Relaxed structures from a DFT study of the reaction Mg (adatom) + Al (top layer) → Mg (top layer) + Al (adatom) (incorporation of an adatom) on clean AlN(10-10)

They can include metastable forms and reference structures, such as a clean host or a free molecule. Learned potentials proposed many of the starting structures, and made any amorphous part.

A slab (Al48H16MgN48), relaxed in r2SCAN+rVV10 with the first 48 atoms held:
113
Lattice="12.4152 0 0 0 9.9456 0 0 0 22.5" pbc="T T F"
H 0 4.48 6
H 3.104 4.48 6
H 6.208 4.48 6
H 9.311 4.48 6
H 0 9.453 6
H 3.104 9.453 6
H 6.208 9.453 6
H 9.311 9.453 6
H 0 2.213 6.542
H 3.104 2.213 6.542
H 6.208 2.213 6.542
H 9.311 2.213 6.542
H 0 7.186 6.542
H 3.104 7.186 6.542
H 6.208 7.186 6.542
H 9.311 7.186 6.542
Al 0 0 7.501
Al 3.104 0 7.501
Al 6.208 0 7.501
Al 9.311 0 7.501
N 0 1.898 7.501
N 3.104 1.898 7.501
N 6.208 1.898 7.501
N 9.311 1.898 7.501
Al 0 4.973 7.501
Al 3.104 4.973 7.501
Al 6.208 4.973 7.501
Al 9.311 4.973 7.501
N 0 6.871 7.501
N 3.104 6.871 7.501
N 6.208 6.871 7.501
N 9.311 6.871 7.501
Al 1.552 2.486 8.397
Al 4.656 2.486 8.397
Al 7.76 2.486 8.397
Al 10.863 2.486 8.397
N 1.552 4.385 8.397
N 4.656 4.385 8.397
N 7.76 4.385 8.397
N 10.863 4.385 8.397
Al 1.552 7.459 8.397
Al 4.656 7.459 8.397
Al 7.76 7.459 8.397
Al 10.863 7.459 8.397
N 1.552 9.357 8.397
N 4.656 9.357 8.397
N 7.76 9.357 8.397
N 10.863 9.357 8.397
N 1.559 1.883 10.192
N 4.649 1.875 10.164
N 7.766 1.875 10.164
N 10.856 1.883 10.192
Al 1.557 4.93 10.211
Al 4.645 4.94 10.182
Al 7.77 4.94 10.182
Al 10.858 4.93 10.211
N 1.553 6.843 10.182
N 4.651 6.846 10.174
N 7.764 6.846 10.174
N 10.862 6.843 10.182
Al 1.552 9.916 10.199
Al 4.652 9.916 10.191
Al 7.763 9.916 10.191
Al 10.863 9.916 10.199
Al 6.208 2.468 11.025
N 6.208 4.361 11.041
Al 3.102 7.455 11.049
Al 6.208 7.467 11.019
Al 9.313 7.455 11.049
Al 0 2.48 11.06
Al 3.125 2.477 11.077
Al 9.29 2.477 11.077
N 0 4.365 11.103
N 3.122 4.364 11.116
N 9.293 4.364 11.116
Al 0 7.452 11.051
N 0 9.34 11.089
N 3.104 9.342 11.09
N 6.208 9.335 11.063
N 9.312 9.342 11.09
N 6.208 1.847 12.783
Al 6.208 4.936 12.82
N 6.208 6.826 12.847
N 0 1.857 12.901
N 3.136 1.873 12.921
N 9.279 1.873 12.921
N 0 6.821 12.889
N 3.114 6.811 12.89
N 9.301 6.811 12.89
Al 6.208 9.913 12.923
Al 0 4.919 12.979
Al 3.137 4.907 12.991
Al 9.279 4.907 12.991
Al 0 9.897 12.964
Al 3.106 9.913 12.964
Al 9.309 9.913 12.964
Al 1.564 2.588 13.547
Al 10.851 2.588 13.547
Al 1.557 7.56 13.527
Al 4.662 7.58 13.5
Al 7.754 7.58 13.5
Al 10.858 7.56 13.527
Al 4.727 2.49 13.698
Al 7.688 2.49 13.698
N 1.567 4.342 13.745
N 10.848 4.342 13.745
N 1.556 9.31 13.722
N 4.665 9.322 13.706
N 7.751 9.322 13.706
N 10.859 9.31 13.722
N 4.739 4.349 13.793
N 7.676 4.349 13.793
Mg 6.207 4.04 15.386

A slab (Al48H16MgN48), relaxed in r2SCAN+rVV10 with the first 48 atoms held:
113
Lattice="12.4152 0 0 0 9.9456 0 0 0 22.5" pbc="T T F"
H 0 4.48 6
H 3.104 4.48 6
H 6.208 4.48 6
H 9.311 4.48 6
H 0 9.453 6
H 3.104 9.453 6
H 6.208 9.453 6
H 9.311 9.453 6
H 0 2.213 6.542
H 3.104 2.213 6.542
H 6.208 2.213 6.542
H 9.311 2.213 6.542
H 0 7.186 6.542
H 3.104 7.186 6.542
H 6.208 7.186 6.542
H 9.311 7.186 6.542
Al 0 0 7.501
Al 3.104 0 7.501
Al 6.208 0 7.501
Al 9.311 0 7.501
N 0 1.898 7.501
N 3.104 1.898 7.501
N 6.208 1.898 7.501
N 9.311 1.898 7.501
Al 0 4.973 7.501
Al 3.104 4.973 7.501
Al 6.208 4.973 7.501
Al 9.311 4.973 7.501
N 0 6.871 7.501
N 3.104 6.871 7.501
N 6.208 6.871 7.501
N 9.311 6.871 7.501
Al 1.552 2.486 8.397
Al 4.656 2.486 8.397
Al 7.76 2.486 8.397
Al 10.863 2.486 8.397
N 1.552 4.385 8.397
N 4.656 4.385 8.397
N 7.76 4.385 8.397
N 10.863 4.385 8.397
Al 1.552 7.459 8.397
Al 4.656 7.459 8.397
Al 7.76 7.459 8.397
Al 10.863 7.459 8.397
N 1.552 9.357 8.397
N 4.656 9.357 8.397
N 7.76 9.357 8.397
N 10.863 9.357 8.397
N 1.559 1.883 10.191
N 4.649 1.875 10.164
N 7.766 1.875 10.164
N 10.856 1.883 10.191
Al 1.557 4.93 10.21
Al 4.645 4.941 10.181
Al 7.771 4.941 10.181
Al 10.858 4.93 10.21
N 1.554 6.844 10.183
N 4.652 6.847 10.175
N 7.764 6.847 10.175
N 10.862 6.844 10.183
Al 1.552 9.915 10.199
Al 4.652 9.915 10.191
Al 7.763 9.915 10.191
Al 10.863 9.915 10.199
Al 6.208 2.468 11.024
N 6.207 4.361 11.04
Al 6.208 7.467 11.021
Al 0 2.48 11.059
Al 3.123 2.478 11.075
Al 9.292 2.478 11.075
N 0 4.365 11.103
N 3.122 4.365 11.116
N 9.294 4.365 11.115
Al 0 7.452 11.051
Al 3.103 7.455 11.051
Al 9.312 7.455 11.051
N 0 9.339 11.089
N 3.104 9.341 11.09
N 6.208 9.336 11.064
N 9.311 9.341 11.09
N 6.208 1.848 12.787
Al 6.207 4.935 12.817
N 6.207 6.826 12.849
N 0 1.857 12.899
N 3.133 1.873 12.917
N 9.282 1.873 12.917
N 0 6.821 12.891
N 3.116 6.812 12.893
N 9.3 6.812 12.893
Al 6.208 9.912 12.924
Al 0 4.92 12.979
Al 3.136 4.908 12.992
Al 9.28 4.908 12.991
Al 0 9.896 12.963
Al 3.106 9.912 12.963
Al 9.309 9.912 12.963
Al 1.563 2.588 13.546
Al 10.852 2.588 13.546
Al 1.557 7.56 13.53
Al 4.663 7.582 13.508
Al 7.752 7.581 13.508
Al 10.858 7.56 13.529
Al 4.722 2.5 13.678
Al 7.693 2.499 13.684
N 1.567 4.341 13.744
N 10.848 4.342 13.745
N 1.556 9.311 13.722
N 4.664 9.325 13.707
N 7.751 9.324 13.707
N 10.859 9.311 13.722
N 4.739 4.345 13.79
N 7.676 4.347 13.789
Mg 6.213 4.13 15.411

A slab (Al48H16MgN48), relaxed in r2SCAN+rVV10 with the first 48 atoms held:
113
Lattice="12.4152 0 0 0 9.9456 0 0 0 22.5" pbc="T T F"
H 0 4.48 6
H 3.104 4.48 6
H 6.208 4.48 6
H 9.311 4.48 6
H 0 9.453 6
H 3.104 9.453 6
H 6.208 9.453 6
H 9.311 9.453 6
H 0 2.213 6.542
H 3.104 2.213 6.542
H 6.208 2.213 6.542
H 9.311 2.213 6.542
H 0 7.186 6.542
H 3.104 7.186 6.542
H 6.208 7.186 6.542
H 9.311 7.186 6.542
Al 0 0 7.501
Al 3.104 0 7.501
Al 6.208 0 7.501
Al 9.311 0 7.501
N 0 1.898 7.501
N 3.104 1.898 7.501
N 6.208 1.898 7.501
N 9.311 1.898 7.501
Al 0 4.973 7.501
Al 3.104 4.973 7.501
Al 6.208 4.973 7.501
Al 9.311 4.973 7.501
N 0 6.871 7.501
N 3.104 6.871 7.501
N 6.208 6.871 7.501
N 9.311 6.871 7.501
Al 1.552 2.486 8.397
Al 4.656 2.486 8.397
Al 7.76 2.486 8.397
Al 10.863 2.486 8.397
N 1.552 4.385 8.397
N 4.656 4.385 8.397
N 7.76 4.385 8.397
N 10.863 4.385 8.397
Al 1.552 7.459 8.397
Al 4.656 7.459 8.397
Al 7.76 7.459 8.397
Al 10.863 7.459 8.397
N 1.552 9.357 8.397
N 4.656 9.357 8.397
N 7.76 9.357 8.397
N 10.863 9.357 8.397
N 1.551 1.882 10.168
N 4.656 1.877 10.175
N 7.761 1.882 10.168
N 10.863 1.877 10.175
Al 1.555 4.934 10.199
Al 4.656 4.939 10.189
Al 7.757 4.933 10.199
Al 10.863 4.936 10.202
N 1.556 6.843 10.182
N 4.656 6.843 10.174
N 7.756 6.843 10.182
N 10.863 6.847 10.18
Al 1.552 9.919 10.193
Al 4.656 9.917 10.194
Al 7.76 9.919 10.193
Al 10.863 9.912 10.197
Al 0 2.475 11.043
Al 9.311 2.475 11.043
Al 0.003 7.459 11.045
Al 3.111 7.459 11.046
Al 6.2 7.459 11.046
Al 9.309 7.459 11.045
Al 3.109 2.465 11.074
Al 6.202 2.464 11.074
N 0.004 4.364 11.1
N 3.12 4.366 11.105
N 6.192 4.366 11.105
N 9.307 4.364 11.1
N 0.001 9.343 11.089
N 3.102 9.334 11.077
N 6.209 9.334 11.077
N 9.31 9.343 11.089
N 3.007 1.847 12.838
N 6.305 1.847 12.838
N 9.334 1.86 12.882
N 12.393 1.86 12.882
Al 3.089 4.921 12.926
Al 6.222 4.921 12.926
N 0.001 6.826 12.878
N 3.127 6.835 12.888
N 6.185 6.835 12.889
N 9.31 6.826 12.878
Al 3.069 9.93 12.932
Al 6.242 9.93 12.932
Al 9.313 4.935 12.969
Al 12.414 4.935 12.968
Al -0.001 9.901 12.966
Al 9.313 9.902 12.966
Al 1.528 2.605 13.502
Al 7.783 2.605 13.502
Al 10.863 2.609 13.529
Al 1.556 7.561 13.522
Al 7.755 7.561 13.522
Al 10.863 7.567 13.523
Al 4.656 7.644 13.591
N 10.863 4.358 13.747
N 1.547 9.303 13.734
N 7.765 9.303 13.734
N 10.863 9.313 13.733
N 4.656 9.415 13.713
Mg 4.656 2.352 13.799
N 1.561 4.362 13.756
N 7.75 4.362 13.756
N 4.656 4.411 13.889
Al 4.657 5.348 15.412

A slab (Al48H16MgN48), relaxed in r2SCAN+rVV10 with the first 48 atoms held:
113
Lattice="12.4152 0 0 0 9.9456 0 0 0 22.5" pbc="T T F"
H 0 4.48 6
H 3.104 4.48 6
H 6.208 4.48 6
H 9.311 4.48 6
H 0 9.453 6
H 3.104 9.453 6
H 6.208 9.453 6
H 9.311 9.453 6
H 0 2.213 6.542
H 3.104 2.213 6.542
H 6.208 2.213 6.542
H 9.311 2.213 6.542
H 0 7.186 6.542
H 3.104 7.186 6.542
H 6.208 7.186 6.542
H 9.311 7.186 6.542
Al 0 0 7.501
Al 3.104 0 7.501
Al 6.208 0 7.501
Al 9.311 0 7.501
N 0 1.898 7.501
N 3.104 1.898 7.501
N 6.208 1.898 7.501
N 9.311 1.898 7.501
Al 0 4.973 7.501
Al 3.104 4.973 7.501
Al 6.208 4.973 7.501
Al 9.311 4.973 7.501
N 0 6.871 7.501
N 3.104 6.871 7.501
N 6.208 6.871 7.501
N 9.311 6.871 7.501
Al 1.552 2.486 8.397
Al 4.656 2.486 8.397
Al 7.76 2.486 8.397
Al 10.863 2.486 8.397
N 1.552 4.385 8.397
N 4.656 4.385 8.397
N 7.76 4.385 8.397
N 10.863 4.385 8.397
Al 1.552 7.459 8.397
Al 4.656 7.459 8.397
Al 7.76 7.459 8.397
Al 10.863 7.459 8.397
N 1.552 9.357 8.397
N 4.656 9.357 8.397
N 7.76 9.357 8.397
N 10.863 9.357 8.397
N 1.554 1.885 10.176
N 4.647 1.876 10.17
N 7.765 1.883 10.163
N 10.856 1.882 10.184
Al 1.565 4.924 10.221
Al 4.64 4.936 10.18
Al 7.768 4.94 10.178
Al 10.862 4.932 10.213
N 1.553 6.837 10.183
N 4.655 6.842 10.172
N 7.766 6.846 10.174
N 10.862 6.845 10.184
Al 1.554 9.919 10.197
Al 4.646 9.919 10.191
Al 7.762 9.925 10.188
Al 10.865 9.915 10.198
N 6.205 4.358 11.039
Al 6.208 7.479 11.009
Al 9.313 7.461 11.047
Al 0.001 2.474 11.054
Al 3.116 2.471 11.097
Al 6.197 2.456 11.055
Al 9.3 2.476 11.058
N 0 4.361 11.109
N 3.136 4.37 11.145
N 9.289 4.367 11.127
Al 3.105 7.443 11.052
Al 0.004 7.455 11.051
N 0 9.342 11.09
N 3.102 9.324 11.08
N 6.208 9.341 11.058
N 9.31 9.348 11.093
N 6.282 1.834 12.799
Al 6.181 4.974 12.779
N 6.21 6.861 12.835
N 3.018 1.839 12.86
N 9.31 1.885 12.911
N 12.389 1.86 12.895
N 3.132 6.817 12.902
N 9.298 6.82 12.892
N 12.413 6.82 12.885
Al 3.07 9.919 12.94
Al 6.228 9.927 12.913
Al 0.007 4.928 12.983
Al 3.172 4.905 13.042
Al 9.288 4.932 12.991
Al 0.001 9.897 12.969
Al 9.313 9.916 12.967
Al 1.536 2.601 13.52
Al 10.861 2.61 13.547
Al 1.56 7.542 13.533
Al 4.664 7.622 13.514
Al 7.755 7.598 13.501
Al 10.862 7.563 13.53
Al 7.729 2.536 13.569
N 1.545 9.287 13.731
N 7.759 9.332 13.726
N 10.858 9.311 13.725
N 4.66 9.38 13.709
N 1.573 4.355 13.762
N 7.646 4.372 13.808
N 10.844 4.362 13.757
Mg 4.661 2.314 13.874
N 4.804 4.445 13.91
Al 6.181 4.191 15.213

A slab (Al48H16MgN48), relaxed in r2SCAN+rVV10 with the first 48 atoms held:
113
Lattice="12.4152 0 0 0 9.9456 0 0 0 22.5" pbc="T T F"
H 0 4.48 6
H 3.104 4.48 6
H 6.208 4.48 6
H 9.311 4.48 6
H 0 9.453 6
H 3.104 9.453 6
H 6.208 9.453 6
H 9.311 9.453 6
H 0 2.213 6.542
H 3.104 2.213 6.542
H 6.208 2.213 6.542
H 9.311 2.213 6.542
H 0 7.186 6.542
H 3.104 7.186 6.542
H 6.208 7.186 6.542
H 9.311 7.186 6.542
Al 0 0 7.501
Al 3.104 0 7.501
Al 6.208 0 7.501
Al 9.311 0 7.501
N 0 1.898 7.501
N 3.104 1.898 7.501
N 6.208 1.898 7.501
N 9.311 1.898 7.501
Al 0 4.973 7.501
Al 3.104 4.973 7.501
Al 6.208 4.973 7.501
Al 9.311 4.973 7.501
N 0 6.871 7.501
N 3.104 6.871 7.501
N 6.208 6.871 7.501
N 9.311 6.871 7.501
Al 1.552 2.486 8.397
Al 4.656 2.486 8.397
Al 7.76 2.486 8.397
Al 10.863 2.486 8.397
N 1.552 4.385 8.397
N 4.656 4.385 8.397
N 7.76 4.385 8.397
N 10.863 4.385 8.397
Al 1.552 7.459 8.397
Al 4.656 7.459 8.397
Al 7.76 7.459 8.397
Al 10.863 7.459 8.397
N 1.552 9.357 8.397
N 4.656 9.357 8.397
N 7.76 9.357 8.397
N 10.863 9.357 8.397
N 1.546 1.883 10.163
N 4.665 1.877 10.17
N 7.758 1.886 10.177
N 10.87 1.882 10.185
Al 1.543 4.94 10.178
Al 4.672 4.936 10.18
Al 7.746 4.924 10.221
Al 10.865 4.932 10.213
N 1.546 6.846 10.174
N 4.656 6.842 10.172
N 7.758 6.837 10.183
N 10.865 6.845 10.184
Al 1.549 9.925 10.188
Al 4.665 9.919 10.191
Al 7.757 9.919 10.197
Al 10.862 9.915 10.198
N 3.107 4.359 11.039
Al -0.001 7.462 11.047
Al 3.104 7.48 11.008
Al 0.012 2.477 11.058
Al 3.114 2.456 11.055
Al 6.196 2.471 11.097
Al 9.31 2.474 11.054
N 0.023 4.367 11.127
N 6.176 4.37 11.146
N 9.311 4.361 11.11
Al 6.207 7.443 11.052
Al 9.307 7.455 11.051
N 0.002 9.348 11.093
N 3.103 9.341 11.057
N 6.209 9.324 11.08
N 9.311 9.343 11.09
N 3.03 1.835 12.798
Al 3.131 4.976 12.778
N 3.102 6.862 12.835
N 6.294 1.84 12.86
N 0.001 1.885 12.911
N 9.337 1.86 12.895
N 0.014 6.82 12.892
N 6.18 6.818 12.902
N 9.314 6.82 12.885
Al 3.083 9.928 12.912
Al 6.241 9.919 12.94
Al 0.023 4.932 12.991
Al 6.14 4.905 13.043
Al 9.305 4.928 12.983
Al 9.31 9.898 12.97
Al 12.413 9.916 12.967
Al 7.776 2.602 13.52
Al 10.866 2.611 13.548
Al 7.751 7.543 13.533
Al 1.556 7.599 13.5
Al 4.647 7.623 13.514
Al 10.865 7.563 13.53
Al 1.583 2.535 13.571
N 1.552 9.333 13.726
N 7.766 9.288 13.731
N 10.869 9.311 13.726
N 4.651 9.381 13.709
N 1.665 4.373 13.806
N 7.739 4.356 13.762
N 10.882 4.363 13.757
Mg 4.65 2.314 13.874
N 4.506 4.445 13.909
Al 3.128 4.185 15.209

A slab (Al48H16MgN48), relaxed in r2SCAN+rVV10 with the first 48 atoms held:
113
Lattice="12.4152 0 0 0 9.9456 0 0 0 22.5" pbc="T T F"
H 0 4.48 6
H 3.104 4.48 6
H 6.208 4.48 6
H 9.311 4.48 6
H 0 9.453 6
H 3.104 9.453 6
H 6.208 9.453 6
H 9.311 9.453 6
H 0 2.213 6.542
H 3.104 2.213 6.542
H 6.208 2.213 6.542
H 9.311 2.213 6.542
H 0 7.186 6.542
H 3.104 7.186 6.542
H 6.208 7.186 6.542
H 9.311 7.186 6.542
Al 0 0 7.501
Al 3.104 0 7.501
Al 6.208 0 7.501
Al 9.311 0 7.501
N 0 1.898 7.501
N 3.104 1.898 7.501
N 6.208 1.898 7.501
N 9.311 1.898 7.501
Al 0 4.973 7.501
Al 3.104 4.973 7.501
Al 6.208 4.973 7.501
Al 9.311 4.973 7.501
N 0 6.871 7.501
N 3.104 6.871 7.501
N 6.208 6.871 7.501
N 9.311 6.871 7.501
Al 1.552 2.486 8.397
Al 4.656 2.486 8.397
Al 7.76 2.486 8.397
Al 10.863 2.486 8.397
N 1.552 4.385 8.397
N 4.656 4.385 8.397
N 7.76 4.385 8.397
N 10.863 4.385 8.397
Al 1.552 7.459 8.397
Al 4.656 7.459 8.397
Al 7.76 7.459 8.397
Al 10.863 7.459 8.397
N 1.552 9.357 8.397
N 4.656 9.357 8.397
N 7.76 9.357 8.397
N 10.863 9.357 8.397
N 1.551 1.872 10.176
N 4.652 1.874 10.17
N 7.768 1.872 10.164
N 10.86 1.87 10.181
Al 1.555 4.942 10.194
Al 4.647 4.943 10.185
Al 7.768 4.944 10.179
Al 10.868 4.937 10.197
N 4.648 6.85 10.169
N 1.568 6.858 10.191
N 7.764 6.854 10.167
N 10.865 6.853 10.185
Al 1.56 9.909 10.218
Al 4.636 9.922 10.184
Al 7.762 9.92 10.181
Al 10.856 9.905 10.216
Al 0.003 2.475 11.048
Al 6.204 2.481 11.036
Al 9.31 2.469 11.047
N 6.21 4.35 11.035
Al 6.191 7.461 11.029
Al 9.307 7.454 11.045
Al 3.109 2.459 11.087
N 0.003 4.368 11.094
N 3.106 4.355 11.08
N 9.312 4.362 11.092
Al 0.012 7.453 11.056
Al 3.132 7.468 11.099
N 3.125 9.35 11.136
N 6.202 9.349 11.058
N 9.279 9.34 11.138
N 12.409 9.336 11.11
Al 6.181 0.075 12.807
N 6.286 1.925 12.827
Al 6.283 4.888 12.84
N 6.255 6.78 12.756
N 9.312 1.826 12.908
N 12.385 1.845 12.883
N 3.058 1.88 12.879
Al 3.03 4.913 12.903
N 0.01 6.836 12.898
N 3.091 6.83 12.899
N 9.323 6.841 12.884
Al 0 4.931 12.969
Al 9.335 4.939 12.951
Al 3.129 9.943 13.023
Al 9.257 9.876 13.024
Al 12.403 9.898 12.987
Al 1.53 2.576 13.514
Al 7.788 2.636 13.495
Al 10.859 2.593 13.534
Al 7.731 7.455 13.529
Al 1.572 7.587 13.545
Al 10.874 7.566 13.539
N 1.533 4.326 13.749
N 10.864 4.343 13.733
N 7.785 4.378 13.733
Mg 4.662 2.668 13.808
N 4.675 4.73 13.763
Al 4.718 6.651 13.813
N 7.592 9.249 13.844
N 1.554 9.334 13.763
N 10.829 9.312 13.767
N 4.738 9.544 13.856
Al 5.872 8.779 15.011

A slab (Al48H16MgN48), relaxed in r2SCAN+rVV10 with the first 48 atoms held:
113
Lattice="12.4152 0 0 0 9.9456 0 0 0 22.5" pbc="T T F"
H 0 4.48 6
H 3.104 4.48 6
H 6.208 4.48 6
H 9.311 4.48 6
H 0 9.453 6
H 3.104 9.453 6
H 6.208 9.453 6
H 9.311 9.453 6
H 0 2.213 6.542
H 3.104 2.213 6.542
H 6.208 2.213 6.542
H 9.311 2.213 6.542
H 0 7.186 6.542
H 3.104 7.186 6.542
H 6.208 7.186 6.542
H 9.311 7.186 6.542
Al 0 0 7.501
Al 3.104 0 7.501
Al 6.208 0 7.501
Al 9.311 0 7.501
N 0 1.898 7.501
N 3.104 1.898 7.501
N 6.208 1.898 7.501
N 9.311 1.898 7.501
Al 0 4.973 7.501
Al 3.104 4.973 7.501
Al 6.208 4.973 7.501
Al 9.311 4.973 7.501
N 0 6.871 7.501
N 3.104 6.871 7.501
N 6.208 6.871 7.501
N 9.311 6.871 7.501
Al 1.552 2.486 8.397
Al 4.656 2.486 8.397
Al 7.76 2.486 8.397
Al 10.863 2.486 8.397
N 1.552 4.385 8.397
N 4.656 4.385 8.397
N 7.76 4.385 8.397
N 10.863 4.385 8.397
Al 1.552 7.459 8.397
Al 4.656 7.459 8.397
Al 7.76 7.459 8.397
Al 10.863 7.459 8.397
N 1.552 9.357 8.397
N 4.656 9.357 8.397
N 7.76 9.357 8.397
N 10.863 9.357 8.397
N 1.559 1.88 10.184
N 4.656 1.877 10.176
N 7.753 1.88 10.184
N 10.863 1.874 10.179
Al 1.554 4.93 10.194
Al 4.656 4.93 10.199
Al 7.757 4.931 10.194
Al 10.863 4.937 10.198
N 1.547 6.846 10.162
N 4.656 6.846 10.174
N 7.765 6.846 10.162
N 10.863 6.848 10.176
Al 1.551 9.923 10.197
Al 4.656 9.93 10.183
Al 7.76 9.924 10.197
Al 10.863 9.909 10.203
Al 0.003 2.482 11.048
Al 9.308 2.482 11.048
Al 0 7.449 11.04
Al 9.311 7.449 11.04
Al 3.097 7.471 11.02
Al 6.215 7.471 11.02
Al 3.125 2.456 11.103
Al 6.187 2.456 11.103
N 3.108 4.349 11.093
N 6.204 4.349 11.093
N 0.001 4.369 11.092
N 9.311 4.369 11.092
N 0.007 9.336 11.1
N 9.305 9.336 11.1
N 3.118 9.352 11.091
N 6.194 9.351 11.091
N 3 6.865 12.789
N 6.312 6.865 12.789
N 3.112 1.833 12.917
N 6.199 1.833 12.917
N 9.322 1.856 12.882
N 12.404 1.856 12.882
Al 3.03 4.982 12.902
Al 6.282 4.982 12.902
N 9.325 6.825 12.878
N 12.402 6.825 12.878
Al 3.096 9.878 12.934
Al 6.215 9.879 12.934
Al 9.313 4.921 12.966
Al 12.414 4.921 12.966
Al 9.315 9.912 12.973
Al 12.412 9.912 12.973
Al 1.562 2.566 13.516
Al 7.749 2.566 13.516
Al 10.863 2.601 13.531
Al 1.519 7.594 13.506
Al 7.792 7.594 13.505
Al 10.863 7.57 13.525
Al 4.656 7.009 13.579
N 1.551 4.32 13.731
N 7.76 4.321 13.731
N 10.863 4.348 13.741
N 10.863 9.317 13.742
N 4.656 4.925 13.779
N 4.656 9.059 13.829
N 1.557 9.337 13.767
N 7.755 9.337 13.767
Mg 4.656 2.838 13.863
Al 4.654 9.892 15.44

A slab (Al48H16MgN48), relaxed in r2SCAN+rVV10 with the first 48 atoms held:
113
Lattice="12.4152 0 0 0 9.9456 0 0 0 22.5" pbc="T T F"
H 0 4.48 6
H 3.104 4.48 6
H 6.208 4.48 6
H 9.311 4.48 6
H 0 9.453 6
H 3.104 9.453 6
H 6.208 9.453 6
H 9.311 9.453 6
H 0 2.213 6.542
H 3.104 2.213 6.542
H 6.208 2.213 6.542
H 9.311 2.213 6.542
H 0 7.186 6.542
H 3.104 7.186 6.542
H 6.208 7.186 6.542
H 9.311 7.186 6.542
Al 0 0 7.501
Al 3.104 0 7.501
Al 6.208 0 7.501
Al 9.311 0 7.501
N 0 1.898 7.501
N 3.104 1.898 7.501
N 6.208 1.898 7.501
N 9.311 1.898 7.501
Al 0 4.973 7.501
Al 3.104 4.973 7.501
Al 6.208 4.973 7.501
Al 9.311 4.973 7.501
N 0 6.871 7.501
N 3.104 6.871 7.501
N 6.208 6.871 7.501
N 9.311 6.871 7.501
Al 1.552 2.486 8.397
Al 4.656 2.486 8.397
Al 7.76 2.486 8.397
Al 10.863 2.486 8.397
N 1.552 4.385 8.397
N 4.656 4.385 8.397
N 7.76 4.385 8.397
N 10.863 4.385 8.397
Al 1.552 7.459 8.397
Al 4.656 7.459 8.397
Al 7.76 7.459 8.397
Al 10.863 7.459 8.397
N 1.552 9.357 8.397
N 4.656 9.357 8.397
N 7.76 9.357 8.397
N 10.863 9.357 8.397
N 1.555 1.882 10.176
N 4.652 1.87 10.185
N 7.761 1.876 10.182
N 10.861 1.877 10.177
Al 1.572 4.932 10.193
Al 4.659 4.926 10.21
Al 7.745 4.931 10.202
Al 10.853 4.941 10.186
N 1.557 6.844 10.161
N 4.653 6.849 10.18
N 7.767 6.851 10.177
N 10.854 6.85 10.167
Al 1.576 9.931 10.173
Al 4.655 9.914 10.216
Al 7.755 9.917 10.215
Al 10.847 9.922 10.172
Al 0.003 2.506 11.012
Al 0.002 7.438 10.997
Al 3.101 7.462 11.044
Al 6.209 7.46 11.049
Al 9.311 7.456 11.047
N 0.003 9.332 11.031
Al 3.12 2.461 11.109
Al 6.193 2.461 11.11
Al 9.304 2.48 11.05
N 3.105 4.356 11.103
N 6.206 4.357 11.101
N 9.313 4.368 11.089
N 12.413 4.374 11.063
N 3.078 9.343 11.124
N 6.209 9.338 11.104
N 9.338 9.344 11.132
Al 0.004 0.01 12.761
N 6.25 6.845 12.848
N 12.404 6.828 12.795
N 3.019 1.809 12.907
N 6.259 1.822 12.893
N 9.35 1.848 12.908
N 12.394 1.877 12.86
Al 0 4.939 12.91
Al 9.297 4.941 12.949
N 3.055 6.866 12.851
N 9.327 6.851 12.888
Al 6.199 4.94 12.978
Al 3.121 4.954 12.968
Al 3.102 9.89 13.012
Al 6.199 9.895 13.006
Al 9.326 9.905 13.002
Al 1.544 2.642 13.496
Al 7.761 2.589 13.521
Al 10.864 2.659 13.51
Al 1.515 7.472 13.55
Al 7.763 7.57 13.533
Al 4.66 7.437 13.571
Al 10.89 7.469 13.573
N 7.772 4.344 13.726
N 1.534 4.389 13.713
N 10.869 4.402 13.715
Mg 4.652 2.618 13.841
N 4.651 4.594 13.826
N 4.636 9.221 13.755
N 1.404 9.292 13.841
N 7.792 9.312 13.776
N 10.992 9.307 13.817
Al 12.4 9.096 15.198
